Relaxed surfaces of GdY3Fe4O12 (Pm)

Miller indices refer to the conventional cell with roughly a = 5.4 Å, b = 7.7 Å, c = 5.7 Å, beta = 90.0°. A slab's termination, or an adsorbate's site, needn't be the most stable one. Unless it was free, the lattice is the bulk crystal's, which may come from another functional.

A (121) slab (16 Fe, 4 Gd, 48 O and 12 Y atoms, net moment 28 μB), relaxed in r2SCAN with the first 32 atoms held:
80
Lattice="7.7019 0 0 -0.453 10.8222 0 0 0 25.8017" pbc="T T F"
O 7.01 8.245 10.929
Y 6.927 5.783 11.305
Y 2.933 5.687 11.403
O 7.268 2.259 11.534
Fe 1.477 2.842 11.547
Fe 5.329 2.848 11.545
Fe 5.099 8.241 11.533
Fe 1.248 8.251 11.534
O 3.389 3.453 11.55
Gd 0.003 0 11.676
Y 3.277 10.713 11.78
O 3.19 8.247 12.123
O 5.32 9.975 12.509
O 2.034 1.181 12.587
O 0.946 6.568 12.587
O 5.89 4.376 12.699
O 0.711 9.38 13.103
O 5.027 1.777 13.213
O 5.657 7.188 13.188
O 1.238 3.76 13.306
O 3.387 5.512 13.635
Y 3.304 3.05 14.011
Y 7.012 2.954 14.109
Fe 1.476 5.508 14.24
Fe 5.327 5.517 14.241
O 3.192 10.348 14.24
Fe 1.706 0.114 14.251
Fe 5.556 0.109 14.254
O 7.467 0.719 14.257
Gd 3.629 8.088 14.382
Y 7.356 7.979 14.486
O 7.269 5.513 14.829
O 0.958 3.862 7.875
O 4.791 7.43 7.919
O 5.452 1.947 7.983
O 0.882 9.127 7.971
O 2.999 10.802 8.303
Y 2.965 8.487 8.649
Y 6.678 8.421 8.748
Fe 5.25 0.333 8.923
O 3.28 5.069 8.896
Fe 1.208 5.364 8.85
Fe 5.061 5.806 8.874
O 7.057 6.166 8.945
Fe 1.165 10.799 8.881
Y 7.304 2.651 9.026
Gd 3.58 2.845 8.954
O 7.261 0.111 9.22
O 1.678 1.787 9.721
O 5.653 3.973 9.877
O 1.824 7.087 9.942
O 4.628 9.37 9.895
O 4.71 1.349 10.463
O 0.98 4.485 10.575
O 4.857 6.537 10.647
O 1.56 9.909 10.556
O 5.036 3.842 15.224
O 1.709 7.2 15.163
O 5.633 9.301 15.234
O 2.335 1.596 15.333
O 1.965 4.395 15.89
O 4.775 6.669 15.863
O 0.95 9.808 15.905
O 5.319 1.11 16.11
O 7.463 2.804 16.516
Y 3.394 0.109 16.79
Y 7.431 0.28 16.765
O 7.246 7.613 16.838
Fe 1.769 2.615 16.858
Fe 5.401 2.934 16.899
Fe 1.537 7.961 16.928
O 3.308 8.748 16.893
Fe 5.379 8.415 16.953
Gd -0.097 5.348 17.052
Y 3.628 5.263 17.149
O 3.568 2.955 17.477
O 1.586 0.996 17.795
O 5.688 4.589 17.837
O 1.837 6.356 17.89
O 5.719 9.856 17.966

A (001) slab (8 Fe, 2 Gd, 24 O and 6 Y atoms, net moment 14 μB), relaxed in r2SCAN with the first 16 atoms held:
40
Lattice="5.2843 0 0 -0.0001 7.614 0 0 0 26.006" pbc="T T F"
Y 2.639 3.806 11.22
O 0.68 7.612 11.414
Fe 0.093 1.907 11.6
Fe 0.092 5.7 11.603
O 4.792 3.805 11.823
Y 2.838 0 11.995
O 1.71 2.342 12.708
O 1.707 5.267 12.71
O 4.349 1.491 13.299
O 4.345 6.121 13.296
Y 0.196 3.803 14.013
O 2.193 0 14.193
Fe 2.741 1.913 14.407
Fe 2.74 5.701 14.41
O 3.33 3.806 14.636
Gd 0.003 7.61 14.785
O 4.511 1.779 7.94
O 4.51 5.833 7.938
O 2.246 0.001 8.544
Y 5.257 3.805 8.572
Fe 2.868 1.788 8.888
O 3.098 3.807 8.946
Fe 2.868 5.828 8.888
Gd 0.081 7.609 9.067
O 1.151 2.324 9.903
O 1.149 5.287 9.904
O 3.744 1.502 10.575
O 3.744 6.111 10.576
O 1.111 2.312 15.436
O 1.108 5.296 15.438
O 3.794 1.489 16.114
O 3.794 6.119 16.116
Y 2.743 3.803 16.931
Fe 0.236 2.026 17.13
Fe 0.236 5.577 17.134
O 0.452 7.609 17.115
Y 2.625 7.611 17.441
O 4.866 3.802 17.475
O 1.888 2.053 18.049
O 1.889 5.553 18.051

A (12-1) slab (16 Fe, 4 Gd, 48 O and 12 Y atoms, net moment 28 μB), relaxed in r2SCAN with the first 32 atoms held:
80
Lattice="7.7066 0 0 0.4576 10.8222 0 0 0 25.8296" pbc="T T F"
O 7.63 2.493 10.942
Gd 0.002 0.003 11.327
Y 4.456 10.729 11.417
O 7.826 7.28 11.536
Fe 2.063 7.877 11.548
O 4.006 8.498 11.545
Fe 1.83 2.483 11.561
Fe 5.689 2.48 11.56
Fe 5.91 7.882 11.553
Y 7.38 5.044 11.691
Y 3.655 4.938 11.798
O 3.743 2.492 12.16
O 1.59 4.226 12.502
O 5.98 0.812 12.621
O 5.374 6.218 12.589
O 1.532 9.402 12.73
O 6.259 3.62 13.099
O 1.29 1.426 13.211
O 2.361 6.803 13.207
O 6.179 8.831 13.3
O 4.007 10.583 13.647
Gd 4.086 8.094 14.031
Y 0.375 7.997 14.122
O 3.745 4.548 14.241
O 7.632 5.766 14.25
Fe 5.689 5.145 14.253
Fe 1.829 5.15 14.258
Fe 2.066 10.571 14.264
Fe 5.914 10.573 14.265
Y 3.299 2.312 14.395
Y 7.281 2.206 14.503
O 7.827 10.582 14.865
O 6.516 8.942 7.849
O 2.11 1.64 7.899
O 6.083 3.387 7.98
O 1.961 7.003 8.012
O 3.94 5.03 8.321
Gd 3.971 2.688 8.628
Y 0.256 2.65 8.766
Fe 6.186 10.397 8.849
Fe 1.869 0.031 8.876
Fe 5.77 5.046 8.908
Fe 2.144 5.38 8.94
O 4.11 10.092 8.889
O 7.587 0.394 8.955
Y 7.794 7.696 9.034
Y 3.771 7.899 9.017
O 7.833 5.186 9.277
O 5.684 6.873 9.698
O 2.302 3.596 9.904
O 1.749 9.01 9.896
O 5.131 1.302 9.977
O 2.706 6.4 10.469
O 2.103 0.787 10.643
O 5.398 4.157 10.588
O 6.401 9.514 10.569
O 5.209 1.453 15.16
O 1.33 3.513 15.235
O 2.323 8.905 15.249
O 5.086 6.619 15.363
O 2.193 0.907 15.858
O 5.993 4.015 15.915
O 5.437 9.454 15.906
O 2.083 6.19 16.107
O 7.62 7.884 16.565
O 7.41 1.825 16.849
Y 3.973 5.138 16.797
Gd 7.662 5.332 16.809
Fe 5.413 2.185 16.932
O 3.642 2.952 16.896
Fe 5.611 7.66 16.889
Fe 1.977 8.017 16.926
Fe 1.574 2.617 16.951
Y 7.492 10.396 17.045
Y 3.78 10.333 17.17
O 3.815 8.045 17.49
O 5.754 6.04 17.837
O 1.686 9.688 17.835
O 5.147 0.566 17.89
O 1.29 4.074 17.971

A (100) slab (8 Fe, 2 Gd, 24 O and 6 Y atoms, net moment 14 μB), relaxed in r2SCAN with the first 16 atoms held:
40
Lattice="5.6064 0 0 0.0034 7.614 0 0 0 25.3527" pbc="T T F"
O 5.023 7.612 10.821
Y 2.048 3.807 11.269
Fe 5.238 1.91 11.368
Fe 5.237 5.699 11.369
Y 2.825 7.613 11.468
O 5.465 3.806 11.959
O 1.348 1.48 12.377
O 1.349 6.133 12.378
O 4.125 1.491 12.974
O 4.13 6.122 12.978
O 2.653 3.808 13.422
Gd 0.007 0.002 13.915
Fe 2.433 1.912 14.006
Fe 2.431 5.706 14.007
Y 4.843 3.809 14.109
O 2.243 0.001 14.594
O 4.31 1.753 7.902
O 4.316 5.862 7.904
O 2.57 3.809 8.334
Gd 5.455 0.001 8.658
Y 4.902 3.806 8.737
Fe 2.617 1.946 8.781
Fe 2.621 5.672 8.781
O 2.173 0 9.028
O 0.764 2.312 9.746
O 0.765 5.298 9.75
O 3.523 2.282 10.452
O 3.521 5.335 10.455
O 0.716 2.279 14.918
O 0.72 5.332 14.925
O 3.589 2.32 15.616
O 3.589 5.296 15.621
O 4.947 7.612 16.436
Fe 5.441 1.94 16.609
Y 2.122 3.807 16.631
Fe 5.441 5.67 16.615
Y 2.675 7.61 16.715
O 5.402 3.805 17.065
O 1.545 1.731 17.448
O 1.545 5.879 17.454

A (010) slab (32 Fe, 8 Gd, 96 O and 24 Y atoms, net moment 56 μB), relaxed in r2SCAN:
160
Lattice="5.2843 0 0 0.0138 22.4256 0 0 0 30.6113" pbc="T T F"
O 4.93 19.659 7.505
O 3.235 0.146 7.631
O 3.179 4.777 7.626
O 5.155 2.636 7.657
Y 2.998 2.412 8.011
Y 0.008 4.806 8.021
Y 2.956 18.985 8.009
Y 5.239 21.775 7.963
O 1.44 17.611 8.843
O 1.786 20.427 9.041
O 1.027 6.356 9.185
O 1.521 14.693 9.199
O 1.045 0.7 9.31
O 1.737 3.559 9.418
O 1.765 9.167 9.359
O 1.057 11.923 9.371
Fe 2.686 5.46 9.488
Fe 0.333 19.101 9.45
Fe 0.151 13.552 9.637
Fe 2.489 16.163 9.567
Fe 2.713 22.189 9.582
Fe 0.224 2.426 9.71
Fe 0.249 8.206 9.685
Fe 2.549 10.889 9.662
O 3.891 18.21 9.808
O 4.367 21.035 9.877
O 3.723 1.457 9.993
O 4.388 4.101 9.972
O 3.878 6.869 9.994
O 4.133 15.23 9.975
O 4.282 9.625 10.061
O 3.788 12.429 10.057
O 0.759 18.981 11.349
Y 2.893 8.406 11.389
Gd 5.221 11.158 11.438
Y 2.822 13.899 11.439
Gd 5.154 16.698 11.4
Gd 0.016 0.011 11.544
Y 2.838 2.956 11.543
O 2.23 5.141 11.51
Gd 5.283 5.657 11.5
O 2.093 16.198 11.463
Y 2.914 19.648 11.47
O 2.225 21.823 11.457
O 0.7 2.229 11.572
O 0.697 7.877 11.568
O 2.186 10.635 11.59
O 0.616 13.467 11.556
O 3.793 18.108 12.832
O 3.74 1.342 12.945
O 4.36 20.89 12.906
O 4.341 4.143 12.991
O 3.764 6.969 13.007
O 3.715 12.542 13.037
O 4.288 15.308 12.954
O 4.332 9.711 13.055
Fe 0.134 19.183 13.337
Fe 0.071 2.446 13.434
Fe 2.738 5.3 13.428
Fe 2.718 10.803 13.445
Fe 0.066 13.595 13.427
Fe 2.692 16.391 13.375
Fe 2.752 22.059 13.384
Fe 0.087 8.051 13.454
O 1.738 20.311 13.724
O 1.09 0.688 13.799
O 1.71 3.544 13.829
O 1.134 17.542 13.812
O 1.116 6.351 13.885
O 1.112 11.953 13.917
O 1.657 14.76 13.876
O 1.667 9.165 13.962
O 4.8 19.44 15.22
O 3.334 22.262 15.246
Y 2.613 2.036 15.308
O 4.761 2.663 15.292
Y 0.182 4.852 15.32
O 3.323 5.481 15.346
Y 2.636 7.663 15.35
Y 0.186 10.425 15.339
Y 2.619 13.249 15.301
O 4.768 13.875 15.321
Y 0.189 16.064 15.294
O 3.33 16.692 15.263
Y 2.643 18.874 15.259
Y 0.194 21.636 15.274
O 4.793 8.228 15.394
O 3.327 11.05 15.363
O 1.678 20.376 16.649
O 1.108 0.741 16.694
O 1.653 3.547 16.737
O 1.125 17.563 16.727
O 1.129 6.331 16.799
O 1.099 11.901 16.813
O 1.719 14.755 16.783
O 1.734 9.098 16.888
Fe 0.06 2.38 17.186
Fe 2.686 5.18 17.23
Fe 2.745 10.845 17.222
Fe 0.078 13.654 17.181
Fe 2.745 16.511 17.178
Fe 0.095 19.262 17.162
Fe 2.726 22.015 17.16
Fe 0.128 7.971 17.277
O 3.71 1.33 17.573
O 4.35 15.359 17.62
O 3.772 18.181 17.603
O 4.343 20.928 17.555
O 4.284 4.101 17.655
O 4.356 9.681 17.704
O 3.748 12.554 17.666
O 3.788 6.895 17.78
O 0.707 13.443 19.043
O 0.704 19.092 19.046
O 2.193 21.849 19.015
O 0.609 2.261 19.057
O 2.087 4.989 19.145
Y 2.906 8.437 19.139
Gd 0.024 11.224 19.071
Y 2.844 14.17 19.065
O 2.237 16.355 19.098
Gd 5.29 16.872 19.112
Y 2.815 2.691 19.166
Gd 5.151 5.489 19.211
O 2.219 10.612 19.152
Y 2.9 19.622 19.22
Gd 5.229 22.375 19.175
O 0.752 7.773 19.264
O 4.288 20.84 20.55
O 3.78 1.223 20.551
O 4.127 4.021 20.634
O 3.73 12.674 20.618
O 4.394 15.316 20.641
O 3.885 18.085 20.614
O 4.359 9.825 20.737
O 3.884 7.003 20.804
Fe 0.23 13.646 20.905
Fe 0.256 19.425 20.931
Fe 2.552 22.111 20.94
Fe 0.143 2.352 20.977
Fe 2.483 4.958 21.039
Fe 2.705 10.982 21.026
Fe 2.69 16.678 21.117
O 1.046 0.72 21.238
Fe 0.324 7.899 21.163
O 1.743 14.778 21.192
O 1.05 11.919 21.304
O 1.77 20.389 21.251
O 1.514 3.491 21.414
O 1.032 17.576 21.427
O 1.777 9.223 21.574
O 1.432 6.406 21.765
Y 2.948 7.778 22.601
Y 3.003 13.631 22.599
Y 0.012 16.026 22.592
Y 5.23 10.57 22.652
O 3.242 11.367 22.981
O 5.162 13.855 22.955
O 3.184 15.995 22.985
O 4.921 8.452 23.109
